Relaxed structures from a DFT study of interstitial O near the interface of amorphous HfO2 on amorphous In3GaZn2O8

They can include metastable forms and reference structures, such as a clean host or a free molecule. Learned potentials proposed many of the starting structures, and made any amorphous part.

A periodic cell (Ga10Hf40In30O161Zn20, charge -2), relaxed in r2SCAN:
261
Lattice="11 0 0 0 11 0 0 0 26.6804" pbc="T T T"
O 4.362 5.76 0.311
In 1.734 9.271 0.288
O 5.09 0.037 0.49
O 3.489 8.277 0.698
Ga 0.847 4.115 0.753
O 10.49 5.401 0.868
In 9.639 1.845 0.968
Zn 5.118 1.899 1.105
O 0.406 7.801 1.129
O 7.023 5.298 1.411
Zn 6.909 7.381 1.406
O 8.853 7.363 1.548
O 7.426 9.702 1.473
In 9.634 9.4 1.802
O 0.619 2.628 1.911
O 1.944 5.124 1.945
In 4.898 9.529 1.938
O 0.72 10.243 1.905
In 1.918 0.985 1.957
In 3.667 6.522 2.103
In 8.907 5.276 2.323
Zn 7.248 0.412 2.396
O 3.597 2.208 2.42
Ga 0.756 6.507 2.445
O 9.254 0.412 2.495
O 6.489 2.292 2.499
Zn 5.982 4.133 2.515
O 9.187 3.211 2.719
O 5.396 7.625 2.705
O 3.157 10.447 2.864
O 2.138 7.411 3.294
Zn 3.056 3.824 3.358
O 4.621 5.046 3.443
O 5.771 10.718 3.546
O 10.496 5.962 3.653
In 1.587 9.322 3.749
Zn 4.233 0.867 3.843
O 10.288 9.07 3.871
Zn 7.84 2.474 3.98
In 0.023 3.349 4.019
O 7.877 5.617 4.193
O 0.656 1.263 4.303
In 9.923 0.08 4.562
O 1.807 4.161 4.721
In 5.746 6.636 4.662
In 9.216 7.383 4.66
O 7.278 8.142 4.755
O 7.974 0.681 4.924
In 6.592 9.927 5.358
O 3.462 1.42 5.459
O 6.971 3.113 5.62
O 9.66 3.512 5.568
O 3.917 7.018 5.629
Ga 8.039 4.66 5.828
O 1.949 9.679 5.752
In 1.519 0.886 6.248
In 2.449 5.488 6.253
O 6.368 5.569 6.341
O 4.706 9.752 6.29
O 10.574 10.848 6.536
O 9.764 7.941 6.553
Ga 3.297 8.427 6.681
Ga 4.273 0.461 6.828
Zn 5.435 3.636 6.783
In 7.57 1.452 6.914
Zn 0.41 8.94 6.967
O 1.697 7.397 7.075
O 7.393 10.383 7.244
O 5.539 1.633 7.41
O 3.864 4.45 7.402
O 8.834 5.262 7.403
In 10.438 3.743 7.66
O 1.056 4.913 7.683
O 2.821 0.417 7.923
O 0.731 2.005 7.926
Ga 9.064 7.01 7.93
O 8.995 2.228 8.117
Zn 6.329 6.044 8.164
In 10.263 0.446 8.563
O 3.601 8.399 8.58
O 6.325 4.035 8.763
Zn 1.26 6.474 8.821
O 7.488 7.546 8.763
O 0.569 9.707 8.892
In 6.979 9.672 9.132
O 10.349 6.962 9.262
Zn 5.396 1.385 9.412
Zn 2.031 2.045 9.358
In 4.279 4.454 9.465
In 2.691 10.015 9.491
O 9.048 9.978 9.738
O 4.992 10.509 9.732
O 7.248 1.217 9.793
In 7.946 3.322 9.822
O 9.937 4.188 9.832
O 5.318 6.322 9.836
O 3.928 2.478 9.877
O 2.631 5.644 10.119
Ga 10.558 8.727 10.253
O 10.395 1.188 10.519
In 3.669 7.424 10.478
O 1.304 7.852 10.727
O 2.284 0.542 10.789
Ga 9.745 5.875 10.789
In 6.946 7.043 11.075
O 1.609 3.027 11.159
O 7.952 5.245 11.218
O 6.597 9.075 11.187
In 8.526 0.542 11.274
O 9.149 7.637 11.331
In 10.579 3.031 11.612
O 3.487 9.133 11.649
Ga 5.111 10.133 11.633
Zn 0.714 0.368 11.835
In 3.538 1.968 11.942
O 8.477 2.668 11.856
In 2.019 4.884 12.019
O 3.994 4.086 12.129
O 10.839 9.652 12.052
O 10.851 5.247 12.175
O 5.404 0.919 12.31
O 5.29 6.809 12.532
In 1.429 8.34 12.762
Zn 8.08 4.228 12.954
In 9.153 8.773 13.094
O 8.072 10.668 13.065
O 10.821 1.49 13.169
Ga 4.963 5.149 13.226
O 2.245 6.466 13.455
O 2.627 1.023 13.603
O 5.205 9.857 13.699
O 6.387 4.147 13.787
O 1.225 3.91 13.934
O 10.72 7.569 13.921
Zn 5.832 8.022 13.974
O 7.703 7.704 14.059
Hf 6.361 0.436 14.211
Zn 3.38 10.385 14.347
O 9.261 4.665 14.42
Hf 0.099 5.658 14.373
Zn 9.787 0.721 14.691
Hf 1.19 2.064 14.677
O 2.264 8.786 14.709
O 4.331 5.324 15.001
O 5.229 1.967 15.11
O 8.079 0.49 15.402
Hf 3.122 6.97 15.377
O 0.474 10.941 15.398
Zn 8.339 6.73 15.534
O 10.434 2.436 15.685
O 4.889 7.986 15.692
Hf 5.831 3.942 15.752
O 1.542 5.84 15.962
O 2.468 2.406 16.231
O 5.855 10.788 16.184
O 10.055 6.005 16.267
O 3.122 10.758 16.307
O 7.512 2.861 16.382
Hf 9.294 3.915 16.405
O 6.969 5.495 16.369
Hf 1.379 9.758 16.661
Hf 4.348 1.251 16.839
O 7.659 7.976 17.039
Hf 5.822 8.958 17.186
Hf 7.799 0.97 17.319
O 4.667 3.451 17.342
O 2.515 7.848 17.329
O 10.815 8.331 17.392
O 0.137 4.128 17.619
Hf 0.649 6.458 17.695
O 9.489 10.722 17.66
Hf 2.025 3.354 17.907
O 8.645 4.684 18.207
O 5.951 1.316 18.312
O 9.24 2.099 18.283
Hf 7.1 6.052 18.331
Hf 9.046 8.848 18.328
O 5.322 7.42 18.436
O 4.504 9.925 18.532
O 7.236 10.063 18.525
O 1.301 10.696 18.481
O 3.37 1.924 18.678
O 2.199 5.197 18.762
O 0.905 2.161 19.129
Hf 10.495 0.589 19.233
O 5.994 4.855 19.335
Hf 3.603 8.173 19.344
Hf 5.246 3.041 19.43
Hf 10.052 3.7 19.435
O 10.687 5.893 19.523
O 8.365 7.221 19.485
O 1.481 7.739 19.752
O 10.015 9.518 20.004
Hf 5.918 10.733 20.032
Hf 2.511 0.699 20.079
O 6.835 2.48 20.501
O 4.53 1.071 20.721
O 9.835 1.962 20.721
O 8.716 4.533 20.726
Hf 1.535 5.799 20.657
O 3.633 6.626 20.666
O 2.736 9.728 20.725
O 5.118 9.081 20.925
O 0.653 0.207 21.011
O 4.29 3.728 21.13
O 0.487 4.017 21.054
Hf 9.306 6.374 21.141
Hf 0.715 9.102 21.192
O 7.354 10.704 21.384
O 2.31 1.953 21.71
O 0.109 7.006 21.897
Hf 7.502 3.513 21.995
Hf 0.326 2.168 22.087
O 8.045 7.645 22.086
Hf 4.412 5.527 22.212
O 6.424 5.234 22.375
O 2.274 5.662 22.545
Hf 4.161 2.18 22.64
Hf 3.927 9.163 22.582
Hf 8.227 9.56 22.658
O 1.979 8.593 22.819
O 10.244 9.421 22.8
O 4.204 0.065 23.103
O 8.87 5.391 23.079
O 6.201 2.388 23.244
O 8.92 2.639 23.27
O 4.821 7.393 23.271
O 4.052 4.083 23.619
O 0.617 0.698 23.728
O 0.453 3.277 23.817
Hf 7.274 6.622 23.802
Hf 1.364 6.901 23.83
O 8.643 10.952 24.234
O 7.292 8.685 24.256
O 3.225 1.869 24.548
Hf 9.743 4.232 24.546
Hf 7.548 1.729 24.669
Hf 10.524 10.269 24.698
O 3.777 9.23 24.843
O 6.155 0.216 24.901
O 10.946 5.934 24.895
O 5.778 5.815 24.991
O 2.818 6.332 25.046
O 0.606 8.528 25.245
Hf 4.146 0.152 25.252
Hf 1.186 1.917 25.274
O 8.052 3.544 25.471
O 8.419 6.304 25.476
Hf 3.873 4.33 25.594
Hf 4.504 7.406 25.587
Hf 7.298 9.934 26.087
O 10.865 0.582 26.207
O 10.612 3.132 26.196
O 9.302 9.182 26.213
O 5.301 3.146 26.331
O 2.178 3.536 26.28
Zn 6.751 4.686 26.303
Hf 10.04 7.133 26.357
O 2.403 0.336 26.493
O 6.064 8.316 26.545
O 7.967 0.992 26.606

A periodic cell (Ga10Hf40In30O161Zn20, charge -1, net moment 1 μB), relaxed in r2SCAN:
261
Lattice="11 0 0 0 11 0 0 0 26.6804" pbc="T T T"
O 4.36 5.757 0.316
In 1.733 9.268 0.279
O 5.077 0.035 0.506
O 3.484 8.277 0.713
Ga 0.848 4.104 0.753
O 10.504 5.402 0.892
In 9.639 1.84 0.965
Zn 5.096 1.898 1.095
O 0.413 7.797 1.134
O 7.018 5.302 1.42
Zn 6.915 7.392 1.411
O 7.428 9.684 1.476
O 8.86 7.359 1.572
In 9.638 9.399 1.802
O 0.613 2.627 1.924
In 4.888 9.526 1.948
O 0.723 10.232 1.913
In 1.911 0.974 1.966
O 1.948 5.102 1.963
In 3.665 6.523 2.101
Zn 7.237 0.412 2.347
In 8.902 5.268 2.326
O 3.587 2.197 2.428
Ga 0.749 6.49 2.438
O 9.249 0.409 2.496
O 6.463 2.289 2.5
Zn 5.957 4.134 2.495
O 9.174 3.204 2.746
O 5.394 7.622 2.719
O 3.15 10.437 2.904
Zn 3.037 3.827 3.329
O 2.134 7.378 3.317
O 4.611 5.046 3.459
O 5.779 10.719 3.551
O 10.5 5.945 3.663
Zn 4.244 0.873 3.842
In 1.587 9.294 3.755
O 10.306 9.078 3.886
Zn 7.799 2.448 3.966
In 0.015 3.359 4.013
O 7.879 5.623 4.201
O 0.667 1.269 4.303
In 9.931 0.092 4.553
In 5.768 6.626 4.651
In 9.223 7.386 4.651
O 1.822 4.119 4.754
O 7.28 8.137 4.774
O 7.988 0.682 4.937
In 6.601 9.932 5.357
O 3.472 1.383 5.475
O 7 3.105 5.633
O 9.714 3.575 5.608
O 3.934 7.013 5.663
Ga 8.05 4.66 5.823
O 1.957 9.578 5.8
In 1.526 0.953 6.249
In 2.541 5.46 6.197
O 6.346 5.537 6.338
O 4.726 9.733 6.347
O 9.742 7.994 6.542
O 10.618 10.903 6.538
Ga 3.315 8.43 6.68
Zn 5.45 3.62 6.804
Ga 4.268 0.443 6.865
In 7.578 1.445 6.926
O 1.564 7.266 7.008
Zn 0.384 8.968 6.959
O 7.416 10.379 7.239
O 5.542 1.62 7.419
O 3.836 4.383 7.422
O 8.834 5.305 7.397
In 10.424 3.805 7.674
O 1.112 5.039 7.736
O 2.784 0.404 7.93
O 0.773 2.135 7.909
Ga 9.075 7.055 7.925
O 9.011 2.239 8.117
Zn 6.385 6.037 8.155
In 10.28 0.477 8.565
O 3.416 8.294 8.577
O 6.34 4.027 8.757
O 7.502 7.566 8.761
Zn 1.355 6.647 8.929
O 0.552 9.708 8.867
In 6.994 9.69 9.13
O 10.361 6.968 9.249
Zn 5.402 1.364 9.428
Zn 2.056 2.039 9.366
In 4.305 4.456 9.488
In 2.663 9.987 9.511
O 9.059 9.995 9.739
O 4.965 10.474 9.693
O 7.258 1.185 9.785
In 7.956 3.312 9.822
O 9.957 4.194 9.81
O 5.364 6.323 9.81
O 3.949 2.475 9.879
O 2.681 5.681 10.156
Ga 10.535 8.748 10.255
O 10.419 1.2 10.513
In 3.779 7.416 10.562
O 1.285 7.878 10.7
O 2.283 0.546 10.782
Ga 9.763 5.883 10.771
O 1.622 3.04 11.146
In 6.984 7.051 11.076
O 7.973 5.245 11.199
O 6.575 9.07 11.166
In 8.551 0.547 11.281
O 9.157 7.648 11.323
In 10.595 3.04 11.618
O 3.473 9.151 11.628
Ga 5.107 10.147 11.622
O 8.487 2.673 11.837
Zn 0.731 0.377 11.859
In 3.542 1.974 11.947
In 2.031 4.883 12.032
O 4.013 4.091 12.112
O 10.838 9.663 12.053
O 10.859 5.25 12.158
O 5.407 0.924 12.282
O 5.255 6.824 12.487
In 1.413 8.338 12.757
Zn 8.087 4.234 12.945
In 9.149 8.774 13.102
O 8.06 10.655 13.051
O 10.808 1.497 13.167
Ga 4.964 5.161 13.22
O 2.248 6.477 13.441
O 2.614 1.02 13.587
O 5.196 9.864 13.678
O 6.394 4.171 13.773
O 1.221 3.909 13.922
O 10.711 7.567 13.911
O 7.685 7.656 14.002
Zn 5.822 8.03 13.956
Hf 6.358 0.437 14.211
Zn 3.374 10.388 14.349
O 9.269 4.652 14.409
Hf 0.092 5.655 14.373
Zn 9.79 0.725 14.709
Hf 1.188 2.062 14.684
O 2.26 8.787 14.695
O 4.329 5.333 14.986
O 5.225 1.97 15.09
O 8.075 0.481 15.394
Hf 3.117 6.98 15.377
O 0.478 10.947 15.39
Zn 8.321 6.734 15.523
O 10.437 2.437 15.688
Hf 5.832 3.943 15.742
O 4.889 7.992 15.674
O 1.534 5.844 15.95
O 2.47 2.418 16.225
O 5.844 10.789 16.169
O 10.044 6.007 16.256
O 3.116 10.765 16.302
O 7.509 2.857 16.366
Hf 9.287 3.918 16.405
O 6.969 5.492 16.364
Hf 1.376 9.76 16.666
Hf 4.346 1.258 16.833
O 7.657 7.982 17.018
Hf 5.816 8.959 17.181
Hf 7.797 0.97 17.317
O 4.678 3.45 17.332
O 2.509 7.853 17.316
O 10.811 8.33 17.386
O 0.129 4.132 17.615
Hf 0.643 6.458 17.692
O 9.487 10.723 17.654
Hf 2.014 3.355 17.907
O 8.637 4.683 18.205
O 5.948 1.314 18.305
O 9.232 2.101 18.28
Hf 7.093 6.052 18.329
Hf 9.041 8.848 18.322
O 5.318 7.418 18.423
O 4.5 9.923 18.526
O 7.231 10.062 18.514
O 1.297 10.698 18.478
O 3.367 1.928 18.673
O 2.193 5.197 18.755
O 0.898 2.161 19.126
Hf 10.488 0.589 19.233
O 5.991 4.854 19.337
Hf 3.604 8.172 19.35
Hf 5.245 3.039 19.428
Hf 10.046 3.701 19.436
O 10.682 5.894 19.52
O 8.357 7.223 19.478
O 1.482 7.738 19.746
O 10.013 9.517 19.997
Hf 5.912 10.729 20.029
Hf 2.508 0.7 20.076
O 6.831 2.472 20.5
O 4.525 1.066 20.717
O 9.83 1.963 20.721
O 8.712 4.534 20.73
Hf 1.532 5.799 20.655
O 3.631 6.62 20.664
O 2.73 9.729 20.725
O 5.107 9.073 20.916
O 0.649 0.208 21.009
O 4.292 3.722 21.131
O 0.485 4.016 21.051
Hf 9.301 6.376 21.137
Hf 0.711 9.101 21.189
O 7.346 10.694 21.383
O 2.308 1.951 21.709
O 0.105 7.004 21.894
Hf 7.497 3.505 21.993
Hf 0.325 2.167 22.084
O 8.037 7.643 22.086
Hf 4.41 5.521 22.21
O 6.423 5.227 22.381
O 2.271 5.659 22.544
Hf 4.158 2.174 22.64
Hf 3.92 9.159 22.581
Hf 8.22 9.557 22.66
O 1.974 8.589 22.819
O 10.236 9.422 22.798
O 4.205 0.058 23.107
O 8.872 5.392 23.084
O 6.198 2.381 23.249
O 8.911 2.636 23.276
O 4.814 7.391 23.274
O 4.048 4.078 23.619
O 0.615 0.693 23.729
O 0.448 3.271 23.82
Hf 7.276 6.614 23.803
Hf 1.361 6.895 23.828
O 8.634 10.946 24.246
O 7.292 8.676 24.262
Hf 9.739 4.228 24.546
O 3.222 1.861 24.55
Hf 7.54 1.727 24.677
Hf 10.521 10.267 24.695
O 6.149 0.21 24.916
O 10.946 5.928 24.904
O 3.764 9.225 24.852
O 5.775 5.813 24.994
O 2.815 6.327 25.05
O 0.601 8.522 25.246
Hf 4.142 0.145 25.255
Hf 1.185 1.913 25.273
O 8.055 3.536 25.486
O 8.418 6.296 25.489
Hf 3.871 4.329 25.592
Hf 4.501 7.403 25.585
Hf 7.299 9.921 26.084
O 10.861 0.579 26.209
O 10.613 3.133 26.205
O 9.304 9.173 26.22
O 5.301 3.151 26.336
O 2.181 3.528 26.286
Zn 6.756 4.692 26.304
Hf 10.043 7.128 26.359
O 2.4 0.333 26.503
O 7.956 0.984 26.625
O 6.057 8.314 26.551

A periodic cell (Ga10Hf40In30O161Zn20), relaxed in r2SCAN:
261
Lattice="11 0 0 0 11 0 0 0 26.6804" pbc="T T T"
O 4.354 5.731 0.319
In 1.726 9.255 0.254
O 5.074 0.018 0.499
Ga 0.849 4.083 0.736
O 3.469 8.259 0.712
In 9.641 1.834 0.942
O 10.51 5.396 0.884
Zn 5.085 1.89 1.058
O 0.388 7.804 1.137
O 7.001 5.297 1.41
Zn 6.906 7.384 1.424
O 7.42 9.658 1.472
O 8.851 7.343 1.636
In 9.626 9.39 1.789
In 1.907 0.973 1.947
O 0.595 2.617 1.912
In 4.887 9.507 1.936
O 0.714 10.233 1.897
O 1.942 5.062 1.966
In 3.652 6.505 2.091
Zn 7.229 0.43 2.254
In 8.882 5.23 2.303
O 3.583 2.19 2.387
Ga 0.73 6.457 2.399
O 9.245 0.402 2.459
O 6.433 2.293 2.482
Zn 5.927 4.138 2.473
O 5.37 7.607 2.74
O 9.159 3.183 2.752
O 3.153 10.432 2.893
Zn 3.03 3.802 3.308
O 2.112 7.341 3.288
O 4.593 5.034 3.47
O 5.799 10.727 3.517
O 10.501 5.884 3.634
In 1.575 9.265 3.666
Zn 4.266 0.881 3.79
Zn 7.746 2.455 3.943
O 10.282 9.101 3.91
In 0.004 3.423 3.995
O 7.861 5.593 4.203
O 0.696 1.314 4.288
In 9.961 0.167 4.485
In 9.168 7.353 4.543
In 5.73 6.592 4.663
O 1.86 4.003 4.787
O 7.239 8.108 4.794
O 8.016 0.704 4.91
In 6.651 9.955 5.302
O 3.503 1.406 5.426
O 7.043 3.117 5.641
O 9.8 3.689 5.649
O 3.819 6.961 5.69
O 1.871 9.357 5.727
Ga 8.087 4.661 5.849
In 1.555 1.157 6.247
In 2.593 5.309 6.239
O 4.75 9.769 6.292
O 6.311 5.536 6.36
O 9.787 7.791 6.449
O 10.652 0.031 6.524
Ga 3.365 8.525 6.553
Zn 0.158 9.099 6.607
Ga 4.308 0.498 6.82
In 7.644 1.452 6.908
Zn 5.504 3.629 6.868
O 7.484 10.374 7.186
O 5.607 1.621 7.402
O 3.818 4.257 7.493
O 8.759 5.257 7.49
O 1.003 5.607 7.492
In 10.578 4.021 7.695
O 2.831 0.415 7.872
O 0.85 2.286 7.917
Ga 9.117 7.007 7.934
O 9.062 2.344 8.058
Zn 6.367 6.063 8.181
O 2.971 8.169 8.322
O 0.263 8.945 8.536
In 10.282 0.645 8.551
O 7.527 7.579 8.741
O 6.327 4.071 8.809
Zn 1.422 6.866 8.976
In 7.087 9.708 9.095
O 0.791 10.194 9.103
O 10.297 6.843 9.331
Zn 5.463 1.38 9.414
Zn 2.135 1.997 9.368
In 2.908 9.935 9.492
In 4.297 4.489 9.55
O 5.049 10.445 9.608
O 7.329 1.153 9.713
O 9.129 10.012 9.741
In 8.007 3.329 9.769
O 10.024 4.156 9.833
O 5.28 6.43 9.826
O 4.012 2.473 9.893
O 2.635 5.687 10.214
Ga 10.424 8.662 10.33
O 10.428 1.216 10.526
O 2.381 0.518 10.774
Ga 9.75 5.822 10.81
O 1.194 7.937 10.781
In 6.999 7.061 11.003
In 3.752 7.211 11.083
O 1.651 2.998 11.175
O 7.957 5.223 11.182
O 6.676 9.105 11.161
In 8.566 0.538 11.287
O 9.123 7.62 11.399
O 3.569 9.176 11.532
In 10.609 3.008 11.634
Ga 5.198 10.145 11.599
Zn 0.769 0.335 11.778
O 8.483 2.662 11.805
In 3.577 1.954 11.947
O 4.037 4.106 12.094
In 2.008 4.828 12.086
O 10.76 9.694 12.129
O 10.834 5.212 12.213
O 5.458 0.915 12.254
O 5.379 6.785 12.539
In 1.302 8.339 12.818
Zn 8.031 4.181 12.925
O 8.051 10.685 13.068
O 10.851 1.466 13.151
O 2.58 6.605 13.201
In 9.11 8.788 13.157
Ga 4.967 5.125 13.267
O 2.651 1.023 13.601
O 5.201 9.858 13.665
O 6.374 4.112 13.811
O 10.688 7.487 13.921
O 1.235 3.928 13.954
Zn 5.851 8.048 13.998
O 7.697 7.697 14.111
Hf 6.36 0.434 14.228
Zn 3.376 10.374 14.342
O 9.172 4.596 14.436
Hf 10.963 5.57 14.399
Zn 9.789 0.722 14.684
Hf 1.197 2.034 14.683
O 2.231 8.78 14.684
O 4.305 5.309 15.01
O 5.201 1.941 15.111
O 8.082 0.472 15.404
Hf 3.127 6.992 15.352
O 0.482 10.948 15.398
Zn 8.283 6.694 15.585
O 10.435 2.44 15.656
O 4.881 7.989 15.683
Hf 5.803 3.909 15.783
O 1.484 5.91 15.849
O 2.46 2.377 16.239
O 5.856 10.762 16.178
O 9.995 5.945 16.282
O 3.117 10.717 16.3
O 7.469 2.821 16.399
Hf 9.252 3.856 16.448
O 6.925 5.464 16.403
Hf 1.362 9.74 16.675
Hf 4.333 1.208 16.852
O 7.642 7.949 17.059
Hf 5.815 8.941 17.206
Hf 7.788 0.93 17.329
O 2.505 7.832 17.3
O 4.636 3.428 17.36
O 10.8 8.295 17.379
O 0.142 4.113 17.608
Hf 0.644 6.423 17.668
O 9.482 10.693 17.665
Hf 2.029 3.324 17.919
O 9.249 2.091 18.243
O 8.62 4.654 18.234
O 5.939 1.284 18.315
Hf 9.042 8.816 18.338
Hf 7.071 6.029 18.364
O 5.304 7.395 18.434
O 4.493 9.91 18.531
O 7.227 10.039 18.527
O 1.292 10.671 18.482
O 3.363 1.881 18.681
O 2.189 5.194 18.727
O 0.9 2.138 19.132
Hf 10.489 0.57 19.231
Hf 5.236 3.006 19.44
Hf 10.053 3.686 19.44
O 5.976 4.827 19.369
Hf 3.591 8.155 19.351
O 10.678 5.878 19.514
O 8.347 7.199 19.5
O 1.477 7.725 19.743
O 10.011 9.493 20.004
Hf 5.909 10.712 20.042
Hf 2.504 0.672 20.089
O 6.83 2.442 20.5
Hf 1.528 5.785 20.643
O 4.522 1.049 20.728
O 9.824 1.946 20.707
O 3.622 6.599 20.658
O 2.724 9.705 20.733
O 8.727 4.509 20.752
O 5.102 9.054 20.92
O 0.64 0.186 21.01
O 0.494 3.995 21.042
O 4.276 3.696 21.131
Hf 9.297 6.359 21.147
Hf 0.704 9.079 21.193
O 7.346 10.682 21.39
O 2.301 1.925 21.715
O 0.103 6.986 21.891
Hf 7.488 3.483 21.99
Hf 0.32 2.145 22.076
O 8.03 7.626 22.096
Hf 4.405 5.5 22.2
O 6.417 5.208 22.379
O 2.266 5.642 22.537
Hf 4.152 2.155 22.641
Hf 3.913 9.136 22.582
Hf 8.208 9.54 22.667
O 1.965 8.57 22.825
O 10.223 9.405 22.801
O 4.199 0.035 23.107
O 8.862 5.385 23.1
O 6.191 2.365 23.253
O 8.9 2.617 23.276
O 4.805 7.368 23.274
O 4.04 4.062 23.612
O 0.606 0.672 23.723
O 0.446 3.252 23.808
Hf 7.262 6.598 23.803
Hf 1.357 6.872 23.821
O 7.269 8.66 24.267
O 8.621 10.929 24.259
O 3.218 1.842 24.547
Hf 9.739 4.201 24.532
Hf 7.524 1.716 24.682
Hf 10.51 10.252 24.69
O 6.141 0.192 24.912
O 10.93 5.915 24.898
O 3.752 9.203 24.854
O 5.762 5.793 24.992
O 2.805 6.305 25.054
Hf 4.136 0.124 25.247
O 0.585 8.502 25.243
Hf 1.184 1.894 25.261
O 8.067 3.517 25.498
O 8.394 6.302 25.51
Hf 3.872 4.31 25.581
Hf 4.49 7.381 25.583
Hf 7.284 9.895 26.075
O 10.854 0.568 26.202
O 10.617 3.124 26.192
O 9.291 9.152 26.224
O 5.317 3.13 26.302
O 2.185 3.504 26.279
Zn 6.761 4.684 26.291
Hf 10.036 7.112 26.346
O 2.392 0.315 26.494
O 7.931 0.968 26.645
O 6.039 8.294 26.564
